Relaxed structures from a DFT study of interstitial Ru at the Lomer edge dislocation in Si (Fd-3m)

They can include metastable forms and reference structures, such as a clean host or a free molecule. Learned potentials proposed many of the starting structures, and made any amorphous part.

The defect in the dipole's cell (RuSi560, charge -2), relaxed in r2SCAN:
561
Lattice="19.118 -19.3038 -1.9265 19.1181 19.3038 1.9234 0 0 15.3992" pbc="T T T"
Si 19.269 -17.192 -0.002
Si 21.264 -15.834 -0.002
Si 17.517 -15.709 -0.002
Si 15.897 -11.682 -0.002
Si 19.639 -11.727 -0.002
Si 23.476 -11.725 -0.003
Si 12.128 -11.562 -0.002
Si 25.45 -10.367 -0.004
Si 10.197 -10.295 -0.001
Si 14.051 -10.296 -0.002
Si 17.784 -10.317 -0.002
Si 21.557 -10.336 -0.003
Si 8.265 -6.471 -0.001
Si 12.109 -6.472 -0.002
Si 15.82 -6.311 -0.002
Si 19.522 -6.194 -0.003
Si 23.383 -6.167 -0.006
Si 27.316 -6.067 -0.021
Si 31.246 -6.047 -0.015
Si 10.188 -5.238 -0.001
Si 6.482 -5.02 0
Si 13.893 -5.024 -0.002
Si 17.57 -4.814 -0.002
Si 21.383 -4.805 -0.003
Si 25.269 -4.744 -0.006
Si 33.283 -4.734 0.015
Si 29.253 -4.62 -0.024
Si 9.008 -1.244 -0.002
Si 11.388 -1.246 -0.001
Si 5.431 -0.759 0
Si 14.975 -0.762 -0.002
Si 1.581 -0.691 0.006
Si 18.846 -0.705 -0.002
Si 22.719 -0.664 -0.003
Si 36.067 -0.556 -0.024
Si 26.662 -0.542 -0.005
Si 31.827 -0.719 0.096
Si 34.204 0.777 0.161
Si 21.421 -14.472 1.929
Si 19.565 -13.07 1.942
Si 23.413 -13.121 1.925
Si 15.833 -12.993 1.925
Si 10.191 -9.014 1.924
Si 14.047 -9.011 1.923
Si 17.78 -8.983 1.924
Si 21.55 -8.949 1.924
Si 25.443 -8.937 1.923
Si 29.306 -8.928 1.922
Si 8.259 -7.747 1.924
Si 12.123 -7.748 1.924
Si 15.889 -7.623 1.924
Si 19.622 -7.559 1.924
Si 23.465 -7.565 1.923
Si 27.361 -7.492 1.923
Si 10.188 -3.991 1.924
Si 6.574 -3.716 1.924
Si 13.801 -3.723 1.923
Si 17.377 -3.458 1.923
Si 21.191 -3.436 1.923
Si 25.107 -3.35 1.922
Si 33.223 -3.351 1.923
Si 29.112 -3.225 1.921
Si 8.5 -2.475 1.923
Si 11.88 -2.481 1.924
Si 4.98 -2.089 1.924
Si 15.394 -2.096 1.923
Si 19.183 -2.051 1.923
Si 31.185 -2.12 1.922
Si 23.026 -2.023 1.923
Si 26.978 -1.909 1.922
Si 35.621 -1.782 1.922
Ru 33.322 -0.961 1.924
Si 7.958 1.901 1.923
Si 12.454 1.899 1.923
Si 3.972 2.036 1.924
Si 16.454 2.026 1.923
Si 20.314 2.06 1.923
Si 24.117 2.1 1.923
Si 34.724 2.23 1.921
Si 31.063 2.413 1.923
Si 27.651 2.478 1.922
Si 10.203 3.115 1.923
Si 14.348 3.346 1.924
Si 6.067 3.352 1.923
Si 18.295 3.442 1.923
Si 22.128 3.462 1.923
Si 25.722 3.718 1.922
Si 32.976 3.693 1.922
Si 29.379 3.953 1.922
Si 8.26 7.485 1.923
Si 12.132 7.488 1.923
Si 16.035 7.578 1.923
Si 19.876 7.571 1.923
Si 23.611 7.628 1.923
Si 27.384 7.741 1.923
Si 10.191 8.928 1.922
Si 14.055 8.943 1.924
Si 17.952 8.967 1.924
Si 21.721 8.993 1.924
Si 25.46 9.008 1.923
Si 23.666 13.003 1.924
Si 19.946 13.135 1.93
Si 16.074 13.158 1.926
Si 18.074 14.524 1.937
Si 21.912 14.499 1.928
Si 18.961 -18.507 1.953
Si 17.629 -14.436 1.953
Si 31.824 -0.723 3.749
Si 34.207 0.778 3.68
Si 17.383 -15.854 3.834
Si 15.893 -11.681 3.849
Si 12.128 -11.563 3.848
Si 10.196 -10.296 3.848
Si 8.265 -6.471 3.849
Si 12.108 -6.472 3.849
Si 15.819 -6.31 3.849
Si 19.521 -6.193 3.849
Si 10.187 -5.238 3.848
Si 6.482 -5.02 3.848
Si 13.892 -5.024 3.849
Si 17.569 -4.814 3.848
Si 21.382 -4.805 3.849
Si 33.282 -4.734 3.83
Si 9.008 -1.243 3.848
Si 11.388 -1.246 3.848
Si 5.432 -0.759 3.849
Si 14.975 -0.761 3.848
Si 1.581 -0.692 3.842
Si 18.846 -0.705 3.848
Si 22.72 -0.663 3.848
Si 26.662 -0.542 3.849
Si 12.842 0.547 3.849
Si 7.562 0.551 3.849
Si 3.635 0.678 3.846
Si 16.783 0.672 3.848
Si 20.657 0.714 3.848
Si 24.533 0.765 3.85
Si 28.142 1.237 3.844
Si 30.531 1.187 3.849
Si 10.201 4.577 3.849
Si 14.221 4.745 3.849
Si 18.113 4.814 3.848
Si 21.931 4.821 3.847
Si 25.614 5.022 3.845
Si 33.026 5.012 3.838
Si 29.331 5.219 3.838
Si 8.239 6.04 3.85
Si 12.159 6.041 3.849
Si 16.111 6.174 3.849
Si 19.978 6.202 3.848
Si 23.686 6.312 3.847
Si 27.408 6.458 3.843
Si 31.245 6.465 3.846
Si 21.713 10.332 3.847
Si 25.452 10.295 3.847
Si 14.049 10.379 3.848
Si 17.943 10.361 3.848
Si 23.608 11.686 3.847
Si 12.116 11.824 3.849
Si 16.025 11.75 3.849
Si 19.867 11.756 3.848
Si 18.196 15.928 3.848
Si 22.092 15.868 3.848
Si 20.272 17.27 3.848
Si 19.247 -17.195 3.874
Si 21.247 -15.829 3.864
Si 19.644 -11.718 3.864
Si 23.476 -11.724 3.852
Si 25.45 -10.366 3.851
Si 14.049 -10.294 3.85
Si 17.782 -10.318 3.851
Si 21.561 -10.33 3.857
Si 23.383 -6.167 3.851
Si 27.316 -6.066 3.865
Si 31.246 -6.047 3.859
Si 25.269 -4.744 3.851
Si 29.254 -4.619 3.867
Si 36.068 -0.555 3.867
Si 6.183 4.748 3.85
Si 33.458 -3.329 5.747
Si 35.57 -1.976 5.731
Si 34.509 2.057 5.69
Si 18.85 -18.576 5.768
Si 17.575 -14.497 5.764
Si 21.412 -14.473 5.785
Si 19.528 -13.108 5.772
Si 23.406 -13.121 5.779
Si 15.825 -12.999 5.772
Si 10.191 -9.015 5.774
Si 14.045 -9.011 5.775
Si 17.778 -8.982 5.775
Si 21.551 -8.946 5.781
Si 25.44 -8.94 5.78
Si 29.302 -8.934 5.781
Si 8.259 -7.748 5.774
Si 12.121 -7.748 5.774
Si 15.888 -7.622 5.775
Si 19.621 -7.559 5.775
Si 23.465 -7.565 5.779
Si 27.357 -7.5 5.785
Si 10.191 -3.991 5.773
Si 6.579 -3.718 5.774
Si 13.803 -3.721 5.774
Si 17.385 -3.456 5.773
Si 21.211 -3.431 5.773
Si 25.158 -3.338 5.772
Si 29.297 -3.135 5.778
Si 8.503 -2.476 5.772
Si 11.881 -2.478 5.775
Si 4.985 -2.093 5.771
Si 15.399 -2.096 5.773
Si 19.194 -2.049 5.773
Si 23.053 -2.018 5.773
Si 27.056 -1.899 5.771
Si 31.531 -1.927 5.751
Si 7.948 1.901 5.775
Si 12.451 1.899 5.774
Si 3.949 2.032 5.775
Si 16.451 2.026 5.773
Si 20.309 2.059 5.772
Si 24.106 2.101 5.772
Si 27.628 2.473 5.764
Si 31.013 2.454 5.758
Si 10.198 3.115 5.775
Si 6.053 3.349 5.774
Si 14.345 3.346 5.774
Si 18.292 3.442 5.773
Si 22.12 3.464 5.773
Si 25.708 3.721 5.771
Si 32.936 3.704 5.759
Si 29.328 3.976 5.766
Si 8.26 7.486 5.776
Si 12.132 7.489 5.774
Si 16.035 7.578 5.773
Si 19.876 7.571 5.772
Si 23.611 7.627 5.771
Si 27.385 7.739 5.767
Si 10.192 8.929 5.776
Si 14.055 8.943 5.773
Si 17.952 8.967 5.772
Si 21.721 8.992 5.771
Si 25.461 9.007 5.77
Si 23.666 13.003 5.77
Si 19.946 13.135 5.766
Si 16.074 13.158 5.771
Si 18.074 14.524 5.759
Si 21.912 14.5 5.768
Si 19.196 -17.244 7.698
Si 21.216 -15.859 7.697
Si 17.38 -15.845 7.697
Si 15.891 -11.687 7.698
Si 19.623 -11.743 7.698
Si 23.475 -11.722 7.699
Si 12.127 -11.569 7.698
Si 25.447 -10.368 7.701
Si 10.197 -10.299 7.698
Si 14.047 -10.299 7.698
Si 17.778 -10.321 7.698
Si 21.547 -10.346 7.698
Si 8.269 -6.472 7.699
Si 12.11 -6.471 7.698
Si 15.823 -6.307 7.699
Si 19.527 -6.19 7.698
Si 23.397 -6.157 7.698
Si 27.344 -6.043 7.702
Si 31.275 -6.03 7.693
Si 10.19 -5.237 7.698
Si 6.487 -5.021 7.698
Si 13.894 -5.022 7.699
Si 17.574 -4.812 7.698
Si 21.392 -4.802 7.698
Si 25.288 -4.735 7.698
Si 33.338 -4.718 7.682
Si 29.3 -4.583 7.7
Si 9.001 -1.243 7.698
Si 11.383 -1.243 7.699
Si 5.408 -0.761 7.698
Si 14.976 -0.762 7.698
Si 1.535 -0.701 7.695
Si 18.848 -0.705 7.698
Si 22.723 -0.663 7.698
Si 35.898 -0.66 7.683
Si 31.956 -0.566 7.674
Si 26.669 -0.545 7.696
Si 7.546 0.548 7.698
Si 12.841 0.547 7.698
Si 3.602 0.674 7.697
Si 16.784 0.672 7.698
Si 20.658 0.715 7.697
Si 24.534 0.767 7.697
Si 34.087 0.769 7.665
Si 28.128 1.245 7.693
Si 30.512 1.237 7.693
Si 10.198 4.577 7.699
Si 6.174 4.746 7.7
Si 14.22 4.745 7.699
Si 18.112 4.814 7.698
Si 21.928 4.822 7.698
Si 25.61 5.023 7.696
Si 33.021 5.006 7.688
Si 29.318 5.226 7.691
Si 8.234 6.038 7.7
Si 12.158 6.04 7.699
Si 16.11 6.174 7.698
Si 19.976 6.203 7.698
Si 23.683 6.314 7.697
Si 27.399 6.466 7.695
Si 31.239 6.461 7.693
Si 21.712 10.333 7.694
Si 25.453 10.294 7.695
Si 14.05 10.377 7.7
Si 17.945 10.36 7.696
Si 16.026 11.749 7.692
Si 23.609 11.685 7.694
Si 12.112 11.814 7.703
Si 19.867 11.759 7.691
Si 18.275 15.889 7.688
Si 22.109 15.854 7.695
Si 20.304 17.267 7.687
Si 18.85 -18.577 9.627
Si 17.573 -14.498 9.631
Si 21.41 -14.476 9.609
Si 19.527 -13.11 9.622
Si 23.403 -13.125 9.614
Si 15.824 -12.999 9.625
Si 10.193 -9.016 9.623
Si 14.047 -9.011 9.621
Si 17.78 -8.982 9.621
Si 21.554 -8.944 9.615
Si 25.448 -8.934 9.622
Si 29.314 -8.923 9.621
Si 8.261 -7.749 9.623
Si 12.123 -7.748 9.622
Si 15.89 -7.622 9.622
Si 19.624 -7.559 9.621
Si 23.47 -7.562 9.618
Si 27.369 -7.489 9.622
Si 10.191 -3.991 9.623
Si 6.578 -3.719 9.623
Si 13.802 -3.72 9.623
Si 17.387 -3.456 9.623
Si 21.215 -3.431 9.622
Si 25.165 -3.337 9.622
Si 33.462 -3.337 9.622
Si 29.315 -3.118 9.622
Si 8.502 -2.476 9.623
Si 11.88 -2.477 9.623
Si 4.982 -2.094 9.624
Si 15.399 -2.096 9.623
Si 19.196 -2.05 9.623
Si 23.056 -2.017 9.622
Si 35.565 -2 9.621
Si 27.062 -1.894 9.622
Si 31.57 -1.888 9.622
Si 7.939 1.898 9.623
Si 12.45 1.898 9.623
Si 3.937 2.026 9.623
Si 16.451 2.026 9.623
Si 20.31 2.059 9.622
Si 24.107 2.101 9.622
Si 34.514 2.084 9.62
Si 27.627 2.474 9.622
Si 31.005 2.466 9.622
Si 10.194 3.113 9.623
Si 6.043 3.345 9.623
Si 14.345 3.346 9.623
Si 18.292 3.442 9.623
Si 22.12 3.464 9.623
Si 25.706 3.722 9.622
Si 32.926 3.715 9.622
Si 29.319 3.986 9.622
Si 8.257 7.483 9.627
Si 12.132 7.488 9.625
Si 16.036 7.577 9.624
Si 19.876 7.571 9.622
Si 23.609 7.629 9.621
Si 27.382 7.742 9.622
Si 10.19 8.924 9.628
Si 14.056 8.942 9.623
Si 17.953 8.967 9.622
Si 21.72 8.994 9.62
Si 25.458 9.009 9.621
Si 23.675 12.998 9.621
Si 16.104 13.149 9.62
Si 19.965 13.122 9.62
Si 18.104 14.516 9.615
Si 21.923 14.495 9.62
Si 19.246 -17.197 11.522
Si 21.246 -15.83 11.531
Si 15.892 -11.681 11.547
Si 19.643 -11.719 11.531
Si 23.473 -11.728 11.54
Si 12.129 -11.563 11.549
Si 25.447 -10.372 11.54
Si 10.197 -10.297 11.549
Si 14.049 -10.294 11.546
Si 17.782 -10.318 11.545
Si 21.56 -10.331 11.536
Si 8.269 -6.472 11.548
Si 12.111 -6.473 11.548
Si 15.823 -6.31 11.547
Si 19.527 -6.192 11.546
Si 23.395 -6.163 11.545
Si 27.344 -6.044 11.542
Si 10.191 -5.238 11.548
Si 6.487 -5.021 11.548
Si 13.895 -5.023 11.547
Si 17.574 -4.814 11.547
Si 21.391 -4.804 11.546
Si 25.286 -4.738 11.546
Si 29.299 -4.583 11.544
Si 9.001 -1.243 11.548
Si 11.383 -1.243 11.549
Si 5.408 -0.761 11.549
Si 14.976 -0.762 11.547
Si 18.848 -0.705 11.548
Si 22.723 -0.663 11.548
Si 26.669 -0.544 11.549
Si 7.545 0.548 11.549
Si 12.841 0.546 11.548
Si 16.784 0.671 11.547
Si 20.658 0.715 11.547
Si 24.534 0.767 11.548
Si 10.197 4.574 11.547
Si 6.172 4.742 11.546
Si 14.22 4.744 11.548
Si 18.113 4.814 11.548
Si 21.928 4.822 11.548
Si 25.609 5.024 11.548
Si 8.231 6.033 11.547
Si 12.158 6.038 11.547
Si 16.111 6.174 11.548
Si 19.977 6.203 11.548
Si 23.682 6.315 11.547
Si 27.398 6.467 11.549
Si 31.239 6.461 11.549
Si 21.717 10.329 11.547
Si 25.455 10.292 11.548
Si 14.057 10.378 11.548
Si 17.951 10.358 11.548
Si 16.035 11.749 11.548
Si 23.612 11.684 11.547
Si 12.131 11.831 11.548
Si 19.874 11.754 11.548
Si 18.281 15.879 11.547
Si 22.11 15.851 11.547
Si 20.302 17.26 11.547
Si 17.383 -15.855 11.561
Si 31.274 -6.03 11.55
Si 33.337 -4.718 11.562
Si 1.535 -0.701 11.552
Si 35.898 -0.661 11.559
Si 31.956 -0.566 11.569
Si 3.602 0.674 11.55
Si 34.087 0.769 11.576
Si 28.128 1.245 11.55
Si 30.512 1.237 11.551
Si 33.02 5.006 11.555
Si 29.317 5.226 11.552
Si 18.96 -18.508 13.443
Si 17.629 -14.437 13.441
Si 21.42 -14.473 13.465
Si 19.565 -13.07 13.453
Si 23.412 -13.122 13.468
Si 15.833 -12.994 13.471
Si 10.191 -9.014 13.473
Si 14.047 -9.011 13.472
Si 17.78 -8.983 13.471
Si 21.549 -8.95 13.468
Si 25.439 -8.943 13.463
Si 29.302 -8.935 13.463
Si 8.259 -7.747 13.474
Si 12.123 -7.748 13.473
Si 15.89 -7.623 13.472
Si 19.622 -7.56 13.47
Si 23.464 -7.568 13.468
Si 27.356 -7.502 13.458
Si 10.191 -3.992 13.473
Si 6.58 -3.719 13.473
Si 13.803 -3.721 13.472
Si 17.385 -3.457 13.472
Si 21.211 -3.433 13.471
Si 25.158 -3.34 13.471
Si 33.458 -3.33 13.498
Si 29.297 -3.134 13.466
Si 8.504 -2.477 13.473
Si 11.882 -2.479 13.472
Si 4.985 -2.093 13.476
Si 15.399 -2.096 13.472
Si 19.194 -2.05 13.472
Si 23.052 -2.019 13.472
Si 35.57 -1.977 13.511
Si 27.056 -1.9 13.472
Si 31.533 -1.926 13.494
Si 7.947 1.9 13.472
Si 12.451 1.898 13.473
Si 3.949 2.03 13.473
Si 16.452 2.026 13.472
Si 20.309 2.059 13.472
Si 24.106 2.101 13.473
Si 27.628 2.473 13.479
Si 31.013 2.454 13.486
Si 10.198 3.114 13.472
Si 6.052 3.347 13.472
Si 14.346 3.346 13.473
Si 18.293 3.442 13.473
Si 22.12 3.464 13.472
Si 25.708 3.721 13.472
Si 32.936 3.703 13.484
Si 29.328 3.977 13.478
Si 8.259 7.483 13.468
Si 12.132 7.487 13.471
Si 16.037 7.577 13.473
Si 19.877 7.57 13.473
Si 23.611 7.628 13.474
Si 27.385 7.739 13.477
Si 10.191 8.924 13.467
Si 14.056 8.942 13.473
Si 17.954 8.967 13.475
Si 21.721 8.993 13.474
Si 25.461 9.007 13.475
Si 23.674 12.999 13.472
Si 16.104 13.149 13.477
Si 19.965 13.122 13.475
Si 18.104 14.516 13.48
Si 21.923 14.495 13.474
Si 34.508 2.056 13.551
Si 12.842 0.546 15.398
Si 7.561 0.55 15.398
Si 3.634 0.677 15.402
Si 16.784 0.671 15.397
Si 20.657 0.714 15.397
Si 24.533 0.765 15.395
Si 28.142 1.238 15.398
Si 30.531 1.188 15.396
Si 10.201 4.576 15.397
Si 6.182 4.747 15.396
Si 14.222 4.745 15.398
Si 18.114 4.814 15.398
Si 21.931 4.821 15.398
Si 25.614 5.022 15.399
Si 33.026 5.012 15.405
Si 29.331 5.219 15.406
Si 8.239 6.04 15.395
Si 12.16 6.04 15.397
Si 16.112 6.174 15.398
Si 19.979 6.202 15.398
Si 23.686 6.313 15.398
Si 27.408 6.459 15.401
Si 31.245 6.465 15.397
Si 21.712 10.333 15.4
Si 25.452 10.295 15.398
Si 14.049 10.376 15.396
Si 17.945 10.36 15.399
Si 16.026 11.749 15.404
Si 23.608 11.686 15.399
Si 12.111 11.813 15.394
Si 19.867 11.759 15.404
Si 18.275 15.889 15.408
Si 22.109 15.854 15.4
Si 20.304 17.267 15.407
